Relaxed structures: Im-3m Li(100) on Cmcm HfSi2(021)

12 cells of Li(100) on 5 of HfSi2(021), with [011] along [31-2]; the film is strained by +3.2% and −0.7% in the plane and −1.7% along its normal. The learned potential PET-MAD placed the film on the substrate, for up to three pairs of terminations. DFT then relaxed up to 6 Å on each side of the interface, with the rest of the substrate held and the rest of the film rigid, and the same atoms of each slab alone.

The interface (Hf40Li84Si80), relaxed in r2SCAN+rVV10:
204
Lattice="5.4742 8.1304 0 -12.7733 8.1304 0 0 0 38.4" pbc="T T F"
Si -5.47 4.949 7.673
Si -1.82 4.949 7.673
Si 1.829 4.949 7.673
Si -7.295 13.079 7.673
Si -3.645 13.079 7.673
Si -1.822 1.181 8.11
Si -10.946 9.311 8.11
Si -7.297 9.311 8.11
Si -3.647 9.311 8.11
Si 0.003 9.311 8.11
Hf -7.297 6.688 8.783
Hf -3.647 6.688 8.783
Hf 0.002 6.688 8.783
Hf 3.652 6.688 8.783
Hf -5.472 14.819 8.783
Hf -3.65 3.204 8.953
Hf 0 3.204 8.953
Hf -9.124 11.334 8.953
Hf -5.474 11.334 8.953
Hf -1.825 11.334 8.953
Si 0.002 0.478 9.611
Si -9.121 8.608 9.611
Si -5.472 8.608 9.611
Si -1.823 8.608 9.611
Si 1.827 8.608 9.611
Si -5.473 5.131 9.997
Si -1.824 5.131 9.997
Si 1.826 5.131 9.997
Si -7.298 13.262 9.997
Si -3.648 13.262 9.997
Si -1.825 2.928 10.918
Si 1.824 2.928 10.918
Si -7.299 11.059 10.918
Si -3.65 11.059 10.918
Si 0 11.059 10.918
Si -10.948 7.724 11.339
Si -7.298 7.724 11.339
Si -3.649 7.724 11.339
Si 0.001 7.724 11.339
Si 3.65 7.724 11.339
Hf -7.299 5.036 11.987
Hf -3.649 5.036 11.987
Hf 0 5.036 11.987
Hf -9.123 13.166 11.987
Hf -5.474 13.166 11.987
Hf -0.001 1.483 12.258
Hf -9.125 9.614 12.258
Hf -5.475 9.614 12.258
Hf -1.826 9.614 12.258
Hf 1.824 9.614 12.258
Si -9.124 6.913 12.921
Si -5.474 6.913 12.921
Si -1.825 6.913 12.921
Si 1.825 6.913 12.921
Si -7.299 15.044 12.921
Si -5.474 3.543 13.269
Si -1.825 3.543 13.269
Si 1.825 3.543 13.269
Si -7.299 11.674 13.269
Si -3.649 11.674 13.269
Si -1.825 1.341 14.201
Si -10.948 9.471 14.201
Si -7.299 9.471 14.201
Si -3.65 9.471 14.201
Si 0 9.471 14.201
Si -7.3 6.092 14.56
Si -3.646 6.093 14.562
Si 0.003 6.092 14.568
Si 3.651 6.092 14.566
Si -5.473 14.221 14.562
Hf -3.644 3.39 15.222
Hf 0.005 3.393 15.229
Hf -9.123 11.523 15.228
Hf -5.478 11.515 15.218
Hf -1.827 11.519 15.213
Hf -9.125 7.996 15.5
Hf -5.476 7.99 15.49
Hf -1.826 7.992 15.495
Hf 1.827 7.994 15.498
Hf -7.292 16.121 15.498
Si -5.477 5.278 16.127
Si -7.297 13.405 16.145
Si -3.658 13.402 16.137
Si -1.827 5.276 16.154
Si 1.821 5.279 16.157
Si -3.662 10.059 16.543
Si 0.002 10.077 16.544
Si -1.81 1.929 16.551
Si -10.94 10.079 16.57
Si -7.304 10.068 16.564
Si -10.945 7.912 17.483
Si -7.302 7.894 17.465
Si -3.655 7.883 17.469
Si -0.001 7.908 17.47
Si 3.662 7.875 17.468
Si -3.648 4.417 17.883
Si -0.01 4.412 17.908
Si -5.475 12.533 17.88
Si -1.827 12.549 17.853
Si -9.114 12.55 17.895
Hf -0.011 1.702 18.528
Hf -5.47 9.817 18.517
Hf -1.854 9.829 18.473
Hf 1.85 9.825 18.484
Hf -9.124 6.37 18.573
Hf -5.484 6.362 18.571
Hf -1.815 6.372 18.592
Hf 1.816 6.377 18.597
Hf -9.114 9.827 18.568
Hf -7.269 14.489 18.582
Si -5.496 3.706 19.42
Si -3.615 11.837 19.383
Si -1.885 3.674 19.488
Si 1.866 3.714 19.457
Si -7.313 11.828 19.479
Si -7.311 8.026 19.835
Si 3.688 8.051 19.835
Si 0.005 8.191 19.839
Si -3.655 8.037 19.862
Si -10.955 8.087 19.859
Li -0.001 5.119 20.547
Li -7.307 5.294 20.63
Li -3.705 5.359 20.614
Li -5.365 13.359 20.593
Li -9.072 13.512 20.635
Li -4.004 10.146 21.114
Li -6.835 10.021 21.235
Li 1.151 2.039 21.301
Li -1.27 10.316 21.256
Li 1.35 10.525 21.251
Li -1.554 1.887 21.409
Li -1.713 7.411 21.449
Li 1.823 7.662 21.448
Li -9.277 10.867 21.529
Li -7.292 15.562 21.627
Li -5.526 7.619 21.69
Li -9.184 7.664 21.671
Li -1.859 4.505 22.296
Li -7.053 12.409 22.309
Li -5.47 4.45 22.51
Li 1.762 4.949 22.485
Li -3.509 12.313 22.504
Li -3.07 8.76 23.229
Li 0.197 8.949 23.263
Li 3.304 7.846 23.883
Li -11.441 8.651 23.941
Li -5.252 10.292 23.937
Li -7.428 6.228 23.984
Li -0.427 6.481 23.986
Li -8.257 9.445 23.993
Li -3.272 2.952 24.133
Li 0.198 3.372 24.06
Li -3.843 6.233 24.056
Li -5.444 13.715 24.128
Li -1.456 10.93 24.21
Li -8.937 12.626 24.264
Li -1.062 1.819 25.919
Li -5.319 4.529 25.919
Li -1.822 5.206 25.919
Li 1.675 5.884 25.919
Li -9.577 7.239 25.919
Li -6.08 7.916 25.919
Li -2.582 8.594 25.919
Li 0.915 9.272 25.919
Li -10.337 10.627 25.919
Li -6.84 11.304 25.919
Li -3.342 11.982 25.919
Li -7.6 14.692 25.919
Li -3.192 3.177 27.575
Li 0.305 3.854 27.575
Li -7.45 5.887 27.575
Li -3.953 6.564 27.575
Li -0.455 7.242 27.575
Li 3.042 7.919 27.575
Li -11.708 8.597 27.575
Li -8.21 9.274 27.575
Li -4.713 9.952 27.575
Li -1.216 10.63 27.575
Li -8.971 12.662 27.575
Li -5.473 13.34 27.575
Li -1.063 1.828 29.211
Li -5.321 4.539 29.211
Li -1.824 5.216 29.211
Li 1.674 5.894 29.211
Li -9.579 7.249 29.211
Li -6.081 7.926 29.211
Li -2.584 8.604 29.211
Li 0.914 9.281 29.211
Li -10.339 10.636 29.211
Li -6.842 11.314 29.211
Li -3.344 11.992 29.211
Li -7.602 14.702 29.211
Li -3.195 3.185 31.026
Li 0.303 3.863 31.026
Li -7.452 5.896 31.026
Li -3.955 6.573 31.026
Li -0.458 7.251 31.026
Li 3.04 7.928 31.026
Li -11.71 8.606 31.026
Li -8.213 9.283 31.026
Li -4.715 9.961 31.026
Li -1.218 10.638 31.026
Li -8.973 12.671 31.026
Li -5.476 13.348 31.026

The strained slab of Im-3m Li(100) alone (Li84), relaxed in r2SCAN+rVV10:
84
Lattice="5.4742 8.1304 0 -12.7733 8.1304 0 0 0 24" pbc="T T F"
Li -3.141 3.166 6.891
Li 0.356 3.844 6.891
Li -7.399 5.876 6.891
Li -3.901 6.554 6.891
Li -0.404 7.231 6.891
Li 3.094 7.909 6.891
Li -11.657 8.586 6.891
Li -8.159 9.264 6.891
Li -4.662 9.942 6.891
Li -1.164 10.619 6.891
Li -8.919 12.652 6.891
Li -5.422 13.329 6.891
Li -1.01 1.809 8.707
Li -5.268 4.519 8.707
Li -1.77 5.196 8.707
Li 1.727 5.874 8.707
Li -9.525 7.229 8.707
Li -6.028 7.907 8.707
Li -2.53 8.584 8.707
Li 0.967 9.262 8.707
Li -10.286 10.617 8.707
Li -6.788 11.294 8.707
Li -3.291 11.972 8.707
Li -7.548 14.682 8.707
Li -3.138 3.158 10.343
Li 0.36 3.835 10.343
Li -7.395 5.868 10.343
Li -3.898 6.545 10.343
Li -0.401 7.223 10.343
Li 3.097 7.901 10.343
Li -11.653 8.578 10.343
Li -8.156 9.256 10.343
Li -4.658 9.933 10.343
Li -1.161 10.611 10.343
Li -8.916 12.643 10.343
Li -5.419 13.321 10.343
Li -1.008 1.8 12.002
Li -5.265 4.51 12.002
Li -1.768 5.187 12.002
Li 1.73 5.865 12.002
Li -9.523 7.22 12.002
Li -6.026 7.897 12.002
Li -2.528 8.575 12.002
Li 0.969 9.252 12.002
Li -10.283 10.607 12.002
Li -6.786 11.285 12.002
Li -3.288 11.963 12.002
Li -7.546 14.673 12.002
Li -3.138 3.158 13.658
Li 0.359 3.835 13.658
Li -7.396 5.868 13.658
Li -3.899 6.545 13.658
Li -0.401 7.223 13.658
Li 3.096 7.9 13.658
Li -11.654 8.578 13.658
Li -8.156 9.255 13.658
Li -4.659 9.933 13.658
Li -1.162 10.61 13.658
Li -8.917 12.643 13.658
Li -5.419 13.321 13.658
Li -1.009 1.809 15.294
Li -5.267 4.519 15.294
Li -1.77 5.197 15.294
Li 1.728 5.875 15.294
Li -9.525 7.23 15.294
Li -6.027 7.907 15.294
Li -2.53 8.585 15.294
Li 0.968 9.262 15.294
Li -10.285 10.617 15.294
Li -6.788 11.295 15.294
Li -3.29 11.972 15.294
Li -7.548 14.682 15.294
Li -3.141 3.166 17.109
Li 0.357 3.844 17.109
Li -7.398 5.876 17.109
Li -3.901 6.554 17.109
Li -0.403 7.232 17.109
Li 3.094 7.909 17.109
Li -11.656 8.587 17.109
Li -8.159 9.264 17.109
Li -4.661 9.942 17.109
Li -1.164 10.619 17.109
Li -8.919 12.652 17.109
Li -5.422 13.329 17.109
